Relaxed structures from a DFT study of these cases:
- the reaction OH* + aniline → NHPh* + H2O on amorphous MoO3 with 4.1 OH per nm² (a model of molybdenum's native oxide)
- the reaction aniline → NHPh* + H* (by N-H scission) on amorphous MoO3 with 4.1 OH per nm² (a model of molybdenum's native oxide)
- aniline adsorbed on amorphous MoO3 with 4.1 OH per nm² (a model of molybdenum's native oxide)
- the reaction aniline → C6H7N(H)* (in which the surface's O-H bond parts, with what it took from the surface in brackets) on amorphous MoO3 with 4.1 OH per nm² (a model of molybdenum's native oxide)

They can include metastable forms and reference structures, such as a clean host or a free molecule. Learned potentials proposed many of the starting structures, and made any amorphous part.

A slab (C6H13Mo24NO75), relaxed in r2SCAN+rVV10 with the first 43 atoms held:
119
Lattice="13 0 0 -6.5 11.2583 0 0 0 32.5" pbc="T T F"
O -2.15 4.494 6
O -0.95 9.185 7.228
O 8.567 1.091 7.396
Mo -2.117 4.834 7.626
O -1.539 6.527 7.747
O 6.435 5.624 7.984
O 9.152 5.327 8.115
O -0.499 4.086 8.322
O 10.257 3.019 8.43
O 5.812 8.746 8.506
O 2.169 2.164 8.592
O 3.189 4.625 8.637
Mo -1.074 8.255 8.609
O 0.763 7.199 8.722
Mo 8.962 1.84 8.828
O 2.924 8.847 8.979
O 7.749 3.328 9.081
Mo 7.602 5.463 9.164
O -2.623 8.65 9.317
O 4.824 2.537 9.488
Mo 2.947 3.269 9.6
O 0.022 9.267 9.84
O 9.829 0.616 9.915
O -0.38 1.605 9.936
O 7.693 7.056 9.885
Mo 1.635 8.255 9.87
Mo -0.29 3.282 9.985
O -5.095 9.765 10.029
O 7.378 1.193 10.089
Mo 6.277 8.704 10.109
O -2.503 11.09 10.23
Mo 6.331 2.698 10.397
O 1.331 3.843 10.587
O 6.424 4.612 10.554
O -1.199 6.78 10.633
O 5.244 7.024 10.683
O 5.21 9.742 10.908
Mo -3.538 9.984 10.949
O 9.081 5.018 10.977
O -1.529 3.874 11.064
O 2.178 7.141 11.236
O 3.85 4.557 11.278
O 2.118 9.838 11.312
O 3.048 2.057 11.449
Mo 9.024 0.25 11.623
O 9.083 2.454 11.697
Mo 4.914 5.758 11.886
O -2.71 8.592 11.97
O 5.968 2.436 12.053
Mo 9.679 4.039 12.272
Mo -1.507 7.232 12.258
O -4.085 10.903 12.35
O 7.131 8.28 12.369
O 10.33 0.2 12.659
O 0.159 7.723 12.775
O 7.55 0.517 12.85
O -2.137 5.745 12.932
O 0.842 2.012 12.98
Mo 2.76 1.686 13.123
O 6.131 5.146 13.092
O 3.911 6.662 13.087
Mo 1.963 7.057 13.217
O 11.106 3.082 13.495
O 4.542 0.746 13.617
O 8.609 4.387 13.611
O 3.292 3.088 13.894
O 1.479 5.579 13.865
Mo 6.288 1.164 13.989
Mo 7.071 8.375 14.104
Mo -0.518 2.231 14.217
O -1.904 8.037 14.432
O 2.193 8.191 14.483
O 6.588 2.828 14.621
O 5.645 9.241 14.664
O -4.515 9.159 14.769
O 11.968 0.699 14.885
O 2.114 0.77 14.892
Mo 6.781 4.749 14.892
O 7.191 6.716 14.862
H -2.261 10.767 14.929
H 2.817 9.498 15.031
O 6.556 0.199 15.337
O 3.289 10.323 15.361
O 0.087 3.194 15.492
H -0.838 4.705 15.738
O 5.355 4.906 15.752
O -2.491 10.409 15.812
O -1.592 5.31 15.908
H 8.53 6.868 15.946
Mo -2.469 8.393 16.021
H 3.386 4.413 16.114
O 8.08 4.606 16.224
Mo 4.853 10.421 16.277
O -3.6 6.868 16.405
Mo -4.406 11.075 16.411
H 2.069 3.371 16.511
O 10.28 2.9 16.592
O -6.125 10.653 16.627
N 2.578 4.222 16.686
Mo 9.921 4.575 16.768
H 3.544 6.657 16.97
O -1.171 8.136 17.033
H 10.703 1.445 17.127
O 4.824 9.069 17.268
O 10.932 0.513 17.426
C 2.029 5.188 17.444
O -3.821 9.352 17.39
C 2.638 6.463 17.531
O 2.408 0.964 17.592
H -4.502 8.829 17.827
H 0.387 3.954 18.113
C 0.845 4.934 18.178
C 2.075 7.437 18.325
O 10.01 4.881 18.42
H 2.546 8.41 18.385
C 0.299 5.924 18.965
C 0.907 7.179 19.047
H -0.615 5.727 19.512
H 0.466 7.955 19.659

A slab (C6H13Mo24NO75), relaxed in r2SCAN+rVV10 with the first 43 atoms held:
119
Lattice="13 0 0 -6.5 11.2583 0 0 0 32.5" pbc="T T F"
O -2.15 4.494 6
O -0.95 9.185 7.228
O 8.567 1.091 7.396
Mo -2.117 4.834 7.626
O -1.539 6.527 7.747
O 6.435 5.624 7.984
O 9.152 5.327 8.115
O -0.499 4.086 8.322
O 10.257 3.019 8.43
O 5.812 8.746 8.506
O 2.169 2.164 8.592
O 3.189 4.625 8.637
Mo -1.074 8.255 8.609
O 0.763 7.199 8.722
Mo 8.962 1.84 8.828
O 2.924 8.847 8.979
O 7.749 3.328 9.081
Mo 7.602 5.463 9.164
O -2.623 8.65 9.317
O 4.824 2.537 9.488
Mo 2.947 3.269 9.6
O 0.022 9.267 9.84
O 9.829 0.616 9.915
O -0.38 1.605 9.936
O 7.693 7.056 9.885
Mo 1.635 8.255 9.87
Mo -0.29 3.282 9.985
O -5.095 9.765 10.029
O 7.378 1.193 10.089
Mo 6.277 8.704 10.109
O -2.503 11.09 10.23
Mo 6.331 2.698 10.397
O 1.331 3.843 10.587
O 6.424 4.612 10.554
O -1.199 6.78 10.633
O 5.244 7.024 10.683
O 5.21 9.742 10.908
Mo -3.538 9.984 10.949
O 9.081 5.018 10.977
O -1.529 3.874 11.064
O 2.178 7.141 11.236
O 3.85 4.557 11.278
O 2.118 9.838 11.312
O 3.046 2.055 11.446
Mo 9.024 0.251 11.623
O 9.082 2.452 11.695
Mo 4.916 5.757 11.885
O -2.708 8.593 11.97
O 5.966 2.433 12.052
Mo 9.677 4.037 12.272
Mo -1.508 7.232 12.258
O 7.131 8.274 12.368
O -4.085 10.904 12.351
O 10.332 0.201 12.656
O 0.16 7.714 12.781
O 7.55 0.517 12.852
O -2.144 5.749 12.936
O 0.848 2.023 12.994
Mo 2.756 1.687 13.12
O 6.13 5.142 13.091
O 3.914 6.666 13.085
Mo 1.964 7.051 13.216
O 11.102 3.095 13.498
O 4.538 0.738 13.621
O 8.604 4.386 13.606
O 3.31 3.082 13.888
O 1.498 5.563 13.852
Mo 6.285 1.158 13.991
Mo 7.06 8.375 14.101
Mo -0.52 2.248 14.228
O -1.906 8.04 14.429
O 2.194 8.176 14.492
O 6.582 2.821 14.626
O 5.63 9.245 14.643
O -4.529 9.165 14.77
O 11.962 0.714 14.895
O 2.103 0.767 14.904
Mo 6.782 4.746 14.892
O 7.183 6.72 14.864
H -2.278 10.773 14.929
H 2.801 9.511 15.001
O 6.553 0.19 15.337
O 3.266 10.345 15.317
O 0.076 3.21 15.5
H -0.815 4.707 15.838
O 5.356 4.904 15.751
O -2.51 10.409 15.81
H 8.526 6.86 15.942
O -1.563 5.322 16.003
Mo -2.48 8.395 16.015
H 3.436 4.054 16.111
O 8.086 4.601 16.216
Mo 4.82 10.422 16.254
O -3.602 6.863 16.399
Mo -4.433 11.054 16.404
H 3.1 6.399 16.52
O 10.283 2.909 16.63
O 6.852 10.633 16.621
N 2.765 3.805 16.82
Mo 9.918 4.583 16.804
H 2.576 2.827 16.988
O -1.18 8.172 17.032
H 10.695 1.441 17.135
C 2.335 6.122 17.237
O 4.769 9.059 17.226
O 10.906 0.5 17.42
O -3.844 9.337 17.383
C 2.07 4.752 17.471
O 2.385 0.934 17.607
H 1.831 8.129 17.742
H -4.525 8.806 17.808
C 1.631 7.081 17.928
C 1.069 4.386 18.401
O 9.948 4.885 18.458
H 0.863 3.333 18.562
C 0.653 6.713 18.858
C 0.375 5.363 19.081
H 0.101 7.476 19.39
H -0.398 5.081 19.785

A slab (C6H13Mo24NO75), relaxed in r2SCAN+rVV10 with the first 43 atoms held:
119
Lattice="13 0 0 -6.5 11.2583 0 0 0 32.5" pbc="T T F"
O -2.15 4.494 6
O -0.95 9.185 7.228
O 8.567 1.091 7.396
Mo -2.117 4.834 7.626
O -1.539 6.527 7.747
O 6.435 5.624 7.984
O 9.152 5.327 8.115
O -0.499 4.086 8.322
O 10.257 3.019 8.43
O 5.812 8.746 8.506
O 2.169 2.164 8.592
O 3.189 4.625 8.637
Mo -1.074 8.255 8.609
O 0.763 7.199 8.722
Mo 8.962 1.84 8.828
O 2.924 8.847 8.979
O 7.749 3.328 9.081
Mo 7.602 5.463 9.164
O -2.623 8.65 9.317
O 4.824 2.537 9.488
Mo 2.947 3.269 9.6
O 0.022 9.267 9.84
O 9.829 0.616 9.915
O -0.38 1.605 9.936
O 7.693 7.056 9.885
Mo 1.635 8.255 9.87
Mo -0.29 3.282 9.985
O -5.095 9.765 10.029
O 7.378 1.193 10.089
Mo 6.277 8.704 10.109
O -2.503 11.09 10.23
Mo 6.331 2.698 10.397
O 1.331 3.843 10.587
O 6.424 4.612 10.554
O -1.199 6.78 10.633
O 5.244 7.024 10.683
O 5.21 9.742 10.908
Mo -3.538 9.984 10.949
O 9.081 5.018 10.977
O -1.529 3.874 11.064
O 2.178 7.141 11.236
O 3.85 4.557 11.278
O 2.118 9.838 11.312
O 3.049 2.056 11.444
Mo 9.02 0.252 11.621
O 9.072 2.452 11.693
Mo 4.912 5.758 11.889
O -2.716 8.587 11.969
O 5.964 2.436 12.052
Mo 9.675 4.036 12.271
Mo -1.509 7.233 12.258
O 7.125 8.266 12.378
O -4.085 10.897 12.351
O 10.322 0.206 12.662
O 7.536 0.51 12.842
O 0.158 7.732 12.776
O -2.137 5.748 12.937
O 0.829 1.994 12.961
Mo 2.745 1.693 13.117
O 6.113 5.132 13.11
O 3.909 6.669 13.08
Mo 1.953 7.055 13.214
O 11.091 3.081 13.489
O 4.532 0.759 13.629
O 8.61 4.394 13.604
O 1.479 5.565 13.831
O 3.257 3.099 13.885
Mo 6.283 1.16 13.988
Mo 7.059 8.372 14.111
Mo -0.526 2.233 14.203
O -1.907 8.051 14.432
O 2.191 8.165 14.503
O 6.61 2.817 14.627
O 5.633 9.253 14.652
O -4.524 9.152 14.775
O 11.956 0.713 14.909
O 2.089 0.763 14.889
Mo 6.779 4.74 14.909
O 7.166 6.719 14.879
H -2.28 10.795 14.931
H 2.796 9.49 15.026
O 6.555 0.187 15.329
O 3.265 10.324 15.345
O 0.096 3.218 15.443
H -0.802 4.713 15.785
O 5.375 4.868 15.793
O -2.512 10.428 15.811
O -1.551 5.322 15.973
H 8.534 6.867 15.957
Mo -2.479 8.412 16.016
O 8.105 4.609 16.213
Mo 4.829 10.419 16.26
O -3.593 6.874 16.409
Mo -4.429 11.079 16.406
H 3.229 6.099 16.521
O 10.306 2.913 16.623
O -6.139 10.639 16.625
Mo 9.942 4.586 16.792
H 2.35 3.825 16.88
O -1.176 8.187 17.029
H 10.717 1.437 17.129
C 2.409 5.945 17.21
O 4.799 9.065 17.246
O 10.925 0.504 17.433
C 1.925 4.669 17.411
O -3.835 9.362 17.391
O 2.353 0.977 17.598
H 2.238 8.029 17.721
H -4.521 8.832 17.812
C 1.853 7.032 17.888
H 0.842 2.411 18.121
C 0.852 4.458 18.304
O 10.002 4.887 18.449
N 0.353 3.211 18.493
C 0.798 6.825 18.778
C 0.291 5.56 18.985
H -0.365 3.051 19.177
H 0.36 7.667 19.299
H -0.542 5.398 19.66

A slab (C6H13Mo24NO75), relaxed in r2SCAN+rVV10 with the first 43 atoms held:
119
Lattice="13 0 0 -6.5 11.2583 0 0 0 32.5" pbc="T T F"
O -2.15 4.494 6
O -0.95 9.185 7.228
O 8.567 1.091 7.396
Mo -2.117 4.834 7.626
O -1.539 6.527 7.747
O 6.435 5.624 7.984
O 9.152 5.327 8.115
O -0.499 4.086 8.322
O 10.257 3.019 8.43
O 5.812 8.746 8.506
O 2.169 2.164 8.592
O 3.189 4.625 8.637
Mo -1.074 8.255 8.609
O 0.763 7.199 8.722
Mo 8.962 1.84 8.828
O 2.924 8.847 8.979
O 7.749 3.328 9.081
Mo 7.602 5.463 9.164
O -2.623 8.65 9.317
O 4.824 2.537 9.488
Mo 2.947 3.269 9.6
O 0.022 9.267 9.84
O 9.829 0.616 9.915
O -0.38 1.605 9.936
O 7.693 7.056 9.885
Mo 1.635 8.255 9.87
Mo -0.29 3.282 9.985
O -5.095 9.765 10.029
O 7.378 1.193 10.089
Mo 6.277 8.704 10.109
O -2.503 11.09 10.23
Mo 6.331 2.698 10.397
O 1.331 3.843 10.587
O 6.424 4.612 10.554
O -1.199 6.78 10.633
O 5.244 7.024 10.683
O 5.21 9.742 10.908
Mo -3.538 9.984 10.949
O 9.081 5.018 10.977
O -1.529 3.874 11.064
O 2.178 7.141 11.236
O 3.85 4.557 11.278
O 2.118 9.838 11.312
O 3.039 2.052 11.46
Mo 8.961 0.264 11.625
O 9.045 2.489 11.734
Mo 4.938 5.744 11.875
O 5.916 2.464 12.037
O -2.704 8.601 11.974
Mo 9.706 4.054 12.267
Mo -1.485 7.241 12.259
O 7.074 8.218 12.406
O -4.102 10.893 12.355
O 10.241 0.244 12.696
O 7.446 0.566 12.762
O 0.178 7.736 12.781
O -2.061 5.736 12.926
O 0.847 2 13.012
O 6.2 5.108 13.037
Mo 2.731 1.633 13.117
O 3.941 6.637 13.081
Mo 1.974 7.024 13.206
O 11.117 3.065 13.489
O 4.549 0.633 13.588
O 8.726 4.512 13.646
O 1.485 5.525 13.788
O 3.334 2.972 13.95
Mo 6.247 1.047 14.086
Mo 7.009 8.304 14.141
Mo -0.53 2.219 14.249
O -1.923 7.958 14.442
O 6.984 2.747 14.476
O 2.199 8.107 14.516
O 5.604 9.216 14.694
Mo 6.841 4.581 14.803
O -4.563 9.079 14.804
H -2.347 10.561 14.845
O 2.1 0.667 14.886
O 11.943 0.689 14.919
O 7.094 6.655 14.892
H 2.775 9.45 15.039
O 0.207 11.071 15.124
O 3.235 10.289 15.351
O 0.057 3.194 15.515
O 5.334 4.63 15.525
H -0.864 4.656 15.827
O -2.505 10.292 15.774
H 4.384 2.358 15.869
O -1.614 5.27 15.995
H 8.453 6.786 15.951
Mo -2.504 8.278 16.032
N 5.142 1.708 16.074
O 7.985 4.592 16.245
H 4.716 0.813 16.307
Mo 4.792 10.392 16.279
O -3.664 6.769 16.391
Mo -4.453 10.965 16.394
O 10.189 2.862 16.515
O 6.827 10.62 16.669
Mo 9.859 4.529 16.77
H 7.505 0.781 17.005
H 10.644 1.415 17.09
O -1.215 8.036 17.057
C 5.876 2.173 17.235
O 4.757 9.062 17.291
O 10.853 0.494 17.421
O -3.849 9.251 17.382
O 2.488 0.816 17.575
C 7.088 1.589 17.59
H 4.388 3.637 17.733
H -4.518 8.73 17.84
C 5.341 3.201 18.006
O 9.929 4.763 18.432
C 7.769 2.055 18.709
H 8.714 1.601 18.98
C 6.033 3.666 19.115
C 7.251 3.098 19.468
H 5.613 4.471 19.705
H 7.799 3.468 20.325

A slab (C6H13Mo24NO75, net moment 2 μB), relaxed in r2SCAN+rVV10 with the first 43 atoms held:
119
Lattice="13 0 0 -6.5 11.2583 0 0 0 32.5" pbc="T T F"
O -2.151 4.494 6
O -0.95 9.185 7.229
O 8.567 1.091 7.396
Mo -2.117 4.834 7.626
O -1.539 6.527 7.747
O 6.435 5.624 7.984
O 9.152 5.327 8.115
O -0.499 4.087 8.322
O 10.257 3.019 8.43
O 5.813 8.746 8.506
O 2.169 2.164 8.592
O 3.189 4.625 8.637
Mo -1.074 8.255 8.609
O 0.763 7.199 8.722
Mo 8.963 1.84 8.828
O 2.924 8.847 8.979
O 7.749 3.328 9.081
Mo 7.602 5.463 9.164
O -2.623 8.65 9.317
O 4.824 2.537 9.488
Mo 2.947 3.269 9.6
O 0.022 9.267 9.84
O 9.829 0.616 9.915
O -0.38 1.605 9.937
O 7.693 7.056 9.885
Mo 1.635 8.255 9.87
Mo -0.291 3.282 9.985
O -5.095 9.765 10.029
O 7.378 1.193 10.089
Mo 6.277 8.704 10.109
O -2.503 11.09 10.23
Mo 6.331 2.698 10.397
O 1.331 3.843 10.587
O 6.424 4.612 10.554
O -1.199 6.78 10.633
O 5.244 7.024 10.683
O 5.21 9.742 10.908
Mo -3.538 9.984 10.949
O 9.081 5.018 10.977
O -1.529 3.874 11.064
O 2.178 7.141 11.236
O 3.85 4.557 11.278
O 2.118 9.838 11.312
O 3.052 2.056 11.451
Mo 9.019 0.251 11.625
O 9.076 2.454 11.696
Mo 4.919 5.755 11.883
O -2.683 8.602 11.981
O 5.972 2.438 12.051
Mo 9.686 4.028 12.267
Mo -1.487 7.25 12.253
O -4.084 10.893 12.347
O 7.16 8.288 12.382
O 10.328 0.204 12.657
O 7.557 0.524 12.848
O 0.159 7.753 12.776
O 0.849 1.988 12.995
O -2.097 5.742 12.958
Mo 2.779 1.703 13.133
O 6.142 5.173 13.061
O 3.892 6.651 13.104
Mo 1.974 7 13.207
O 11.144 3.099 13.479
O 4.536 0.77 13.63
O 8.666 4.392 13.644
O 1.409 5.498 13.725
O 3.262 3.129 13.884
Mo 6.297 1.16 14.007
Mo 7.092 8.378 14.118
Mo -0.51 2.205 14.227
O -1.952 8.007 14.459
H -1.839 5.331 14.616
O 2.116 8.041 14.571
O 6.597 2.79 14.651
O 5.651 9.227 14.669
O -4.509 9.178 14.807
O 11.958 0.655 14.853
O 2.141 0.767 14.898
Mo 6.73 4.769 14.907
O 7.205 6.734 14.892
H -2.228 10.745 14.951
H 2.813 9.405 15.052
O 6.557 0.15 15.327
O 3.276 10.234 15.362
O 0.129 3.111 15.517
O -1.759 5.245 15.592
O 5.298 4.921 15.733
O -2.469 10.391 15.832
H 8.485 6.904 16.017
Mo -2.485 8.381 16.056
H 0.338 4.93 16.202
O 10.182 2.728 16.327
O 8.059 4.58 16.303
Mo 4.852 10.415 16.257
Mo -4.394 11.081 16.413
O -3.647 6.934 16.483
Mo 9.883 4.417 16.586
N 0.844 5.705 16.636
H 0.428 6.63 16.57
O -6.115 10.681 16.634
H 10.627 1.442 16.982
H 1.912 3.35 16.997
O -1.155 8.056 17.036
C 1.988 5.501 17.271
O 4.871 9.1 17.305
O 10.895 0.527 17.353
C 2.474 4.167 17.429
O -3.797 9.38 17.432
O 2.452 0.96 17.602
H 2.349 7.608 17.657
C 2.718 6.601 17.812
H -4.488 8.843 17.834
C 3.626 3.954 18.136
O 10.234 4.692 18.206
H 3.988 2.943 18.268
C 3.875 6.358 18.502
C 4.333 5.04 18.675
H 4.443 7.187 18.901
H 5.252 4.863 19.22

A slab (C6H13Mo24NO75, net moment 2 μB), relaxed in r2SCAN+rVV10 with the first 43 atoms held:
119
Lattice="13 0 0 -6.5 11.2583 0 0 0 32.5" pbc="T T F"
O -2.151 4.494 6
O -0.95 9.185 7.229
O 8.567 1.091 7.396
Mo -2.117 4.834 7.626
O -1.539 6.527 7.747
O 6.435 5.624 7.984
O 9.152 5.327 8.115
O -0.499 4.087 8.322
O 10.257 3.019 8.43
O 5.813 8.746 8.506
O 2.169 2.164 8.592
O 3.189 4.625 8.637
Mo -1.074 8.255 8.609
O 0.763 7.199 8.722
Mo 8.963 1.84 8.828
O 2.924 8.847 8.979
O 7.749 3.328 9.081
Mo 7.602 5.463 9.164
O -2.623 8.65 9.317
O 4.824 2.537 9.488
Mo 2.947 3.269 9.6
O 0.022 9.267 9.84
O 9.829 0.616 9.915
O -0.38 1.605 9.937
O 7.693 7.056 9.885
Mo 1.635 8.255 9.87
Mo -0.291 3.282 9.985
O -5.095 9.765 10.029
O 7.378 1.193 10.089
Mo 6.277 8.704 10.109
O -2.503 11.09 10.23
Mo 6.331 2.698 10.397
O 1.331 3.843 10.587
O 6.424 4.612 10.554
O -1.199 6.78 10.633
O 5.244 7.024 10.683
O 5.21 9.742 10.908
Mo -3.538 9.984 10.949
O 9.081 5.018 10.977
O -1.529 3.874 11.064
O 2.178 7.141 11.236
O 3.85 4.557 11.278
O 2.118 9.838 11.312
O 3.053 2.056 11.452
Mo 9.021 0.25 11.626
O 9.079 2.453 11.696
Mo 4.92 5.755 11.882
O -2.684 8.601 11.981
O 5.972 2.438 12.052
Mo 9.687 4.029 12.267
Mo -1.487 7.249 12.253
O -4.083 10.893 12.348
O 7.162 8.286 12.38
O 10.331 0.202 12.657
O 7.561 0.525 12.849
O 0.16 7.752 12.775
O 0.849 1.985 12.994
O -2.097 5.741 12.957
Mo 2.78 1.703 13.134
O 6.141 5.173 13.063
O 3.891 6.651 13.103
Mo 1.973 6.996 13.205
O 11.146 3.099 13.48
O 4.536 0.771 13.63
O 8.667 4.391 13.643
O 1.407 5.492 13.716
O 3.259 3.129 13.885
Mo 6.298 1.16 14.007
Mo 7.093 8.376 14.116
Mo -0.509 2.203 14.227
O -1.951 8.007 14.457
H -1.833 5.329 14.618
O 2.112 8.031 14.575
O 6.599 2.79 14.652
O 5.651 9.224 14.665
O -4.509 9.179 14.804
O 11.958 0.653 14.852
O 2.141 0.767 14.9
Mo 6.734 4.769 14.908
O 7.209 6.733 14.892
H -2.227 10.745 14.952
H 2.811 9.4 15.052
O 6.557 0.149 15.327
O 3.273 10.231 15.357
O 0.132 3.107 15.517
O -1.751 5.244 15.593
O 5.302 4.918 15.738
O -2.469 10.391 15.832
H 8.489 6.901 16.015
Mo -2.482 8.38 16.056
H 0.353 4.93 16.195
O 10.188 2.727 16.327
O 8.065 4.578 16.301
Mo 4.85 10.411 16.252
Mo -4.396 11.077 16.412
H 0.476 6.634 16.532
O -3.643 6.931 16.482
Mo 9.889 4.416 16.586
N 0.872 5.702 16.618
O -6.117 10.675 16.631
H 10.627 1.44 16.979
H 1.901 3.336 17.014
O -1.151 8.057 17.034
O 10.893 0.523 17.349
C 2.012 5.49 17.256
O 4.866 9.096 17.3
C 2.476 4.15 17.435
O -3.797 9.376 17.43
O 2.447 0.954 17.604
H 2.408 7.596 17.613
C 2.76 6.585 17.783
H -4.488 8.838 17.831
C 3.623 3.928 18.148
O 10.239 4.691 18.207
H 3.968 2.913 18.296
C 3.91 6.333 18.481
C 4.345 5.011 18.675
H 4.489 7.159 18.87
H 5.258 4.826 19.227

A slab (C6H11Mo24NO74), relaxed in r2SCAN+rVV10 with the first 43 atoms held:
116
Lattice="13 0 0 -6.5 11.2583 0 0 0 32.5" pbc="T T F"
O -2.151 4.494 6
O -0.95 9.185 7.229
O 8.567 1.091 7.396
Mo -2.117 4.834 7.626
O -1.539 6.527 7.747
O 6.435 5.624 7.984
O 9.152 5.327 8.115
O -0.499 4.087 8.322
O 10.257 3.019 8.43
O 5.813 8.746 8.506
O 2.169 2.164 8.592
O 3.189 4.625 8.637
Mo -1.074 8.255 8.609
O 0.763 7.199 8.722
Mo 8.963 1.84 8.828
O 2.924 8.847 8.979
O 7.749 3.328 9.081
Mo 7.602 5.463 9.164
O -2.623 8.65 9.317
O 4.824 2.537 9.488
Mo 2.947 3.269 9.6
O 0.022 9.267 9.84
O 9.829 0.616 9.915
O -0.38 1.605 9.937
O 7.693 7.056 9.885
Mo 1.635 8.255 9.87
Mo -0.291 3.282 9.985
O -5.095 9.765 10.029
O 7.378 1.193 10.089
Mo 6.277 8.704 10.109
O -2.503 11.09 10.23
Mo 6.331 2.698 10.397
O 1.331 3.843 10.587
O 6.424 4.612 10.554
O -1.199 6.78 10.633
O 5.244 7.024 10.683
O 5.21 9.742 10.908
Mo -3.538 9.984 10.949
O 9.081 5.018 10.977
O -1.529 3.874 11.064
O 2.178 7.141 11.236
O 3.85 4.557 11.278
O 2.118 9.838 11.312
O 3.031 2.048 11.447
Mo 9.028 0.25 11.623
O 9.075 2.451 11.708
Mo 4.905 5.764 11.885
O -2.71 8.589 11.975
O 5.973 2.447 12.056
Mo 9.674 4.041 12.28
Mo -1.507 7.232 12.258
O 7.15 8.272 12.338
O -4.085 10.9 12.349
O 10.324 0.195 12.67
O 7.538 0.512 12.845
O 0.159 7.745 12.765
O -2.131 5.742 12.934
O 0.848 2.038 13.032
Mo 2.749 1.695 13.133
O 6.131 5.131 13.088
O 3.918 6.671 13.075
Mo 1.953 7.086 13.217
O 11.102 3.082 13.496
O 4.575 0.721 13.594
O 8.623 4.4 13.627
O 3.344 3.084 13.868
O 1.486 5.612 13.879
Mo 6.287 1.173 13.979
Mo 7.079 8.388 14.072
Mo -0.525 2.265 14.263
O -1.883 7.997 14.431
O 2.208 8.233 14.459
O 6.557 2.866 14.622
O 5.659 9.275 14.59
O 7.145 6.728 14.838
O -4.496 9.139 14.754
O 2.179 0.761 14.89
Mo 6.714 4.754 14.9
H -2.225 10.706 14.907
O 11.966 0.745 14.972
H 2.821 9.594 15.071
O 6.584 0.25 15.345
O 3.277 10.403 15.432
O 0.052 3.265 15.513
O 5.287 4.95 15.731
H -0.835 4.703 15.842
O -2.436 10.36 15.798
H 8.491 6.873 15.902
O -1.577 5.328 16.016
Mo -2.458 8.358 16.015
O 7.963 4.66 16.228
Mo 4.896 10.399 16.29
O -3.638 6.837 16.361
Mo -4.345 11.07 16.417
O 10.123 2.955 16.478
O -6.057 10.686 16.651
Mo 9.864 4.622 16.75
O -1.18 8.077 17.043
H 10.638 1.318 17.235
O 4.987 9.019 17.236
O -3.8 9.312 17.374
N 11.022 0.453 17.642
O 2.535 0.917 17.613
H -4.506 8.794 17.774
O 9.916 4.809 18.424
C 11.343 0.614 18.978
H 10.466 2.585 19.062
H 5.807 9.959 19.207
C 10.984 1.812 19.618
C 5.518 10.877 19.7
C 11.288 2.002 20.953
C 5.811 11.081 21.036
H 11.008 2.93 21.434
H 6.336 10.312 21.588
C 11.952 1.01 21.669
H 12.196 1.164 22.712

A slab (C6H13Mo24NO75), relaxed in r2SCAN+rVV10 with the first 43 atoms held:
119
Lattice="13 0 0 -6.5 11.2583 0 0 0 32.5" pbc="T T F"
O -2.151 4.494 6
O -0.95 9.185 7.229
O 8.567 1.091 7.396
Mo -2.117 4.834 7.626
O -1.539 6.527 7.747
O 6.435 5.624 7.984
O 9.152 5.327 8.115
O -0.499 4.087 8.322
O 10.257 3.019 8.43
O 5.813 8.746 8.506
O 2.169 2.164 8.592
O 3.189 4.625 8.637
Mo -1.074 8.255 8.609
O 0.763 7.199 8.722
Mo 8.963 1.84 8.828
O 2.924 8.847 8.979
O 7.749 3.328 9.081
Mo 7.602 5.463 9.164
O -2.623 8.65 9.317
O 4.824 2.537 9.488
Mo 2.947 3.269 9.6
O 0.022 9.267 9.84
O 9.829 0.616 9.915
O -0.38 1.605 9.937
O 7.693 7.056 9.885
Mo 1.635 8.255 9.87
Mo -0.291 3.282 9.985
O -5.095 9.765 10.029
O 7.378 1.193 10.089
Mo 6.277 8.704 10.109
O -2.503 11.09 10.23
Mo 6.331 2.698 10.397
O 1.331 3.843 10.587
O 6.424 4.612 10.554
O -1.199 6.78 10.633
O 5.244 7.024 10.683
O 5.21 9.742 10.908
Mo -3.538 9.984 10.949
O 9.081 5.018 10.977
O -1.529 3.874 11.064
O 2.178 7.141 11.236
O 3.85 4.557 11.278
O 2.118 9.838 11.312
O 3.049 2.052 11.443
Mo 9.015 0.251 11.622
O 9.068 2.457 11.714
Mo 4.926 5.749 11.874
O -2.682 8.606 11.978
O 5.969 2.439 12.052
Mo 9.687 4.035 12.276
Mo -1.483 7.252 12.254
O -4.089 10.896 12.346
O 7.122 8.265 12.369
O 10.322 0.203 12.654
O 0.165 7.746 12.778
O 7.541 0.513 12.851
O 0.859 2.021 12.994
O -2.093 5.747 12.958
Mo 2.765 1.699 13.127
O 6.151 5.148 13.079
O 3.911 6.644 13.093
Mo 1.98 6.99 13.21
O 11.143 3.128 13.485
O 4.55 0.733 13.611
O 8.677 4.409 13.658
O 1.425 5.483 13.715
O 3.315 3.102 13.873
Mo 6.281 1.157 13.995
Mo 7.047 8.372 14.105
Mo -0.512 2.221 14.228
O -1.945 8.005 14.451
O 6.561 2.829 14.628
H -1.765 5.329 14.645
O 2.126 8.03 14.571
O 5.62 9.242 14.648
O 11.932 0.667 14.824
O -4.54 9.153 14.779
O 2.146 0.763 14.886
Mo 6.692 4.744 14.901
O 7.134 6.723 14.876
H -2.253 10.717 14.94
H 2.791 9.4 15.057
O 6.558 0.193 15.342
O 3.246 10.245 15.337
O 0.104 3.089 15.542
O -1.721 5.269 15.623
O 5.25 4.935 15.698
O -2.492 10.368 15.823
H 8.425 6.897 15.984
Mo -2.518 8.361 16.039
Mo 4.817 10.444 16.237
O 10.08 2.82 16.3
O 7.959 4.625 16.276
H 0.448 5.015 16.385
O -3.688 6.877 16.413
Mo -4.419 11.068 16.401
Mo 9.848 4.513 16.559
O -6.148 10.701 16.602
H 0.673 6.693 16.719
N 1.015 5.748 16.79
H 10.572 1.468 16.961
O -1.222 8.045 17.05
H 1.979 3.334 17.148
O 10.849 0.567 17.324
O 4.848 9.143 17.293
C 2.195 5.471 17.371
O -3.856 9.34 17.392
C 2.611 4.126 17.525
O 2.434 0.92 17.605
H 2.713 7.541 17.727
H -4.543 8.823 17.826
C 3.022 6.511 17.858
C 3.795 3.844 18.169
O 10.178 4.751 18.183
H 4.092 2.81 18.295
C 4.207 6.205 18.491
C 4.601 4.874 18.659
H 4.831 7.009 18.858
H 5.531 4.644 19.164
